Relaxed point defects in LiCu4BeMg9Ga5Te20 (I-4)

Each is one defect in a periodic cell, named by the atoms that it adds and removes. Nearby atoms may have rearranged, and its site needn't be the most stable one. Unless it was free, the lattice is the bulk crystal's, which may come from another functional.

Li in place of one Mg atom (Be4Cu16Ga20Li5Mg35Te80, charge -1), relaxed in r2SCAN+rVV10:
160
Lattice="0 13.8947 -12.2902 13.8947 0 -12.2902 -13.8947 0 -12.2902" pbc="T T T"
Te 0.559 11.857 -32.053
Cu 1.432 9.799 -30.762
Cu -4.086 12.464 -30.692
Be 0.027 13.893 -30.703
Te -2.039 13.345 -29.398
Te -0.519 8.963 -29.277
Te 3.409 10.41 -29.228
Te -6.049 11.727 -29.157
Mg -1.382 11.153 -27.781
Ga 2.731 12.521 -27.807
Ga -0.002 6.953 -27.653
Mg 4.183 8.344 -27.53
Ga -5.537 9.696 -27.543
Te 0.752 11.884 -26.185
Te 4.765 13 -26.16
Te -3.468 10.359 -26.078
Te -9.113 12.999 -26.149
Te -2.014 6.428 -26.031
Te 2.011 7.469 -26.028
Te 6.384 8.989 -25.91
Mg -1.314 4.184 -24.576
Be 6.946 6.951 -24.58
Mg 1.307 9.724 -24.589
Cu -8.382 11.038 -24.612
Cu 5.508 11.05 -24.62
Mg -4.183 12.592 -24.586
Mg 9.706 12.58 -24.578
Cu 2.852 5.519 -24.547
Cu -2.856 8.379 -24.547
Te -4.916 7.509 -23.252
Te 4.91 6.389 -23.249
Te 8.981 7.512 -23.25
Te -3.536 3.465 -23.081
Te -10.365 10.422 -23.088
Te 3.535 10.424 -23.087
Te -6.428 11.884 -23.137
Te 7.459 11.882 -23.132
Te 2.013 0.748 -22.976
Te 0.896 4.778 -23.008
Te -0.894 9.111 -23.009
Te 11.877 13.145 -22.976
Te -2.008 13.15 -22.981
Mg 5.545 4.186 -21.622
Ga -4.191 5.538 -21.612
Ga -9.695 8.355 -21.619
Ga 4.191 8.363 -21.61
Mg -5.562 9.709 -21.636
Mg 8.334 9.711 -21.633
Mg 0 6.946 -21.496
Ga -6.955 13.891 -21.506
Mg -2.748 1.389 -21.37
Ga 1.411 2.75 -21.379
Ga -1.412 11.15 -21.404
Ga 12.492 11.138 -21.399
Mg -11.136 12.506 -21.377
Mg 2.762 12.515 -21.393
Te -6.204 4.928 -20.04
Te 7.693 4.932 -20.041
Te -2.168 6.043 -19.999
Te -11.733 7.839 -20.013
Te 2.171 7.839 -20
Te -7.692 8.964 -20.036
Te 6.205 8.962 -20.039
Te -4.932 0.516 -19.882
Te 3.477 3.415 -19.919
Te -3.478 10.483 -19.933
Te 10.417 10.483 -19.935
Te -8.96 13.384 -19.883
Te 4.938 13.375 -19.886
Te -0.563 2.037 -19.754
Te 0.568 11.86 -19.768
Cu 1.431 9.799 -18.469
Cu 4.07 1.423 -18.392
Mg -5.624 2.762 -18.428
Mg 8.241 2.76 -18.426
Cu -1.419 4.104 -18.443
Mg -11.135 5.635 -18.44
Mg 2.721 5.622 -18.391
Li -6.949 6.945 -18.438
Li 6.939 6.942 -18.433
Mg -2.754 8.257 -18.434
Mg 11.13 8.262 -18.436
Mg -8.269 11.136 -18.436
Mg 5.637 11.131 -18.435
Cu -4.095 12.465 -18.407
Be 0 13.893 -18.437
Te 2.018 0.594 -17.094
Te -2.037 13.332 -17.106
Te -13.382 4.937 -16.986
Te 0.519 4.889 -16.955
Te -0.518 8.967 -16.982
Te -7.845 2.165 -16.866
Te 6.041 2.175 -16.863
Te -3.415 3.467 -16.937
Te 10.479 3.476 -16.94
Te 3.413 10.411 -16.939
Te -6.054 11.732 -16.868
Te -8.965 6.203 -16.832
Te 4.934 6.193 -16.831
Te -4.934 7.69 -16.835
Te 8.959 7.692 -16.836
Ga 11.139 1.411 -15.469
Mg -12.507 2.761 -15.489
Li 1.404 2.759 -15.51
Mg -1.389 11.128 -15.491
Ga 2.752 12.475 -15.471
Mg -6.939 0.002 -15.358
Mg 6.927 0.009 -15.367
Ga -2.691 1.433 -15.428
Ga 0.008 6.903 -15.404
Ga -8.356 4.199 -15.255
Ga -5.536 9.698 -15.26
Ga 5.482 4.184 -15.217
Mg -4.171 5.553 -15.238
Mg 9.697 5.557 -15.233
Mg 4.173 8.314 -15.234
Te -4.78 0.897 -13.87
Te 9.107 0.894 -13.86
Te -0.676 2.027 -13.935
Te 13.149 2.011 -13.892
Te 0.746 11.877 -13.892
Te -10.425 3.538 -13.786
Te 3.42 3.522 -13.814
Te -3.473 10.359 -13.785
Te -2.004 6.433 -13.743
Te 1.999 7.453 -13.739
Te -6.383 4.915 -13.618
Te 7.507 4.909 -13.624
Te 6.38 8.98 -13.621
Li -0.009 0.028 -12.313
Mg -9.708 1.312 -12.285
Mg 4.175 1.349 -12.328
Cu -5.515 2.852 -12.324
Cu 8.377 2.854 -12.32
Mg -1.298 4.145 -12.343
Cu 2.86 5.485 -12.273
Be 6.943 6.94 -12.291
Cu -2.856 8.373 -12.265
Mg 1.311 9.689 -12.301
Li 0 13.89 -12.287
Te 4.9 6.385 -10.966
Te -7.465 2.016 -10.836
Te 6.428 2.003 -10.844
Te -3.531 3.477 -10.805
Te 2.016 0.74 -10.696
Te 0.891 4.784 -10.729
Te -0.901 9.109 -10.726
Mg 5.557 4.183 -9.353
Ga -4.198 5.53 -9.331
Ga 6.953 0.004 -9.219
Mg -0.004 6.938 -9.229
Mg -2.763 1.393 -9.102
Ga 1.41 2.749 -9.131
Te -2.169 6.054 -7.713
Te -4.936 0.522 -7.597
Te 3.472 3.409 -7.645
Te -0.56 2.035 -7.478
Cu -1.436 4.091 -6.179
Cu 4.094 1.431 -6.116
Te 2.037 0.559 -4.816
